Relaxed structures from a DFT study of one Pt atom on free-standing graphene with a divacancy whose 4 rim atoms are replaced by N

They can include metastable forms and reference structures, such as a clean host or a free molecule. Learned potentials proposed many of the starting structures, and made any amorphous part.

A slab (C66N4Pt), relaxed in r2SCAN+rVV10:
71
Lattice="14.7285 0 0 -7.3642 12.7552 0 0 0 14" pbc="T T F"
Pt -0.002 0 6.984
C 9.227 0.336 6.986
C 11.72 0.271 6.984
C 4.276 0.39 6.993
C 6.747 0.357 6.992
N 1.878 0.502 6.99
C 11.765 1.71 6.991
C 4.319 1.803 7
C 6.777 1.77 7.002
C 9.257 1.752 6.996
N -0.507 1.879 6.99
C 1.901 1.867 6.994
C 10.509 2.435 6.998
C 3.109 2.543 7.001
C 5.552 2.488 7.007
C 8.02 2.465 7.005
C 12.989 2.469 6.994
C 0.663 2.581 6.995
C -1.803 3.899 6.999
C 3.094 3.946 7.008
C 5.547 3.901 7.016
C 8.009 3.879 7.015
C 10.475 3.862 7.006
C 0.645 3.966 7
C -0.6 4.643 7
C 4.321 4.62 7.015
C 6.775 4.591 7.019
C 9.239 4.577 7.014
C 11.686 4.596 7.004
C 1.868 4.653 7.005
C -3.067 6.023 7.005
C 4.298 6.021 7.014
C 6.759 6 7.018
C 9.219 6.001 7.013
C -0.624 6.053 7.002
C 1.838 6.053 7.005
C 3.064 6.734 7.007
C 5.524 6.702 7.014
C 7.985 6.703 7.014
C 10.428 6.734 7.007
C -1.858 6.755 7.002
C 0.602 6.756 7.001
C 3.04 8.136 6.998
C 5.493 8.102 7.002
C 7.961 8.113 7.004
C -4.325 8.16 7.001
C -1.877 8.179 6.998
C 0.586 8.164 6.995
C 4.268 8.81 6.994
C 6.716 8.79 6.997
C -3.113 8.894 6.997
C -0.648 8.877 6.993
C 1.814 8.854 6.991
C 9.164 8.857 6.998
C 4.252 10.212 6.983
C 6.698 10.175 6.986
C -5.628 10.287 6.99
C -3.148 10.321 6.991
C -0.658 10.291 6.988
C 1.81 10.267 6.983
C 5.46 10.889 6.982
N 7.868 10.877 6.984
C -4.403 11.045 6.99
C -1.895 11.004 6.989
C 0.585 10.986 6.984
C 3.043 10.952 6.981
N 5.483 12.254 6.981
C -1.865 12.42 6.99
C 0.615 12.399 6.985
C 3.086 12.366 6.982
C -4.358 12.485 6.99

A slab (C66N4), relaxed in r2SCAN+rVV10:
70
Lattice="14.7285 0 0 -7.3642 12.7552 0 0 0 14" pbc="T T F"
N 1.888 0.431 6.817
N -0.548 1.837 6.817
C 1.886 1.752 6.84
C 0.598 2.496 6.839
C 4.305 0.385 6.94
C 4.323 1.795 6.93
C 3.097 2.502 6.909
C 13.002 2.481 6.916
C -1.796 3.907 6.94
C 0.641 3.92 6.908
C 3.096 3.916 6.937
C -0.584 4.628 6.929
C 1.866 4.626 6.937
C -4.33 12.487 6.917
C 9.239 0.349 7.024
C 6.771 0.362 6.988
C 11.761 1.731 6.999
C 6.79 1.778 6.982
C 9.263 1.76 7.012
C 10.523 2.446 6.999
C 5.561 2.494 6.96
C 8.029 2.474 6.998
C 5.556 3.903 6.975
C 8.019 3.892 6.999
C 10.488 3.88 6.986
C 4.322 4.614 6.97
C 6.789 4.602 6.999
C 9.252 4.593 7.001
C 11.697 4.607 6.974
C -3.049 6.032 6.987
C -0.598 6.05 6.959
C 1.858 6.037 6.969
C 4.316 6.03 6.999
C 6.779 6.02 7.024
C 9.235 6.014 7.017
C 3.087 6.739 6.999
C 5.545 6.733 7.029
C 8.001 6.72 7.039
C 10.452 6.738 7.01
C -1.832 6.756 6.981
C 0.625 6.75 6.974
C -4.294 8.162 7.024
C -1.849 8.177 6.997
C 0.614 8.167 6.998
C 3.081 8.155 7.028
C -3.085 8.889 7.012
C -0.616 8.877 6.998
C 1.847 8.867 7.022
C -3.12 10.323 6.999
C -0.626 10.296 6.999
C 1.842 10.276 7.038
C -4.358 11.038 7
C -1.86 11.01 6.985
C 0.614 10.991 7.015
C -1.836 12.42 6.974
C 0.632 12.407 7.01
C 11.733 0.283 7.083
C 5.537 8.143 7.062
C 7.987 8.142 7.069
C 6.762 8.849 7.091
C 4.307 8.854 7.061
C 9.199 8.862 7.059
C -5.599 10.289 7.083
C 4.306 10.268 7.09
C 3.08 10.974 7.068
C 3.098 12.385 7.058
C 6.806 10.273 7.16
N 7.951 10.933 7.183
C 5.517 11.017 7.16
N 5.515 12.339 7.183
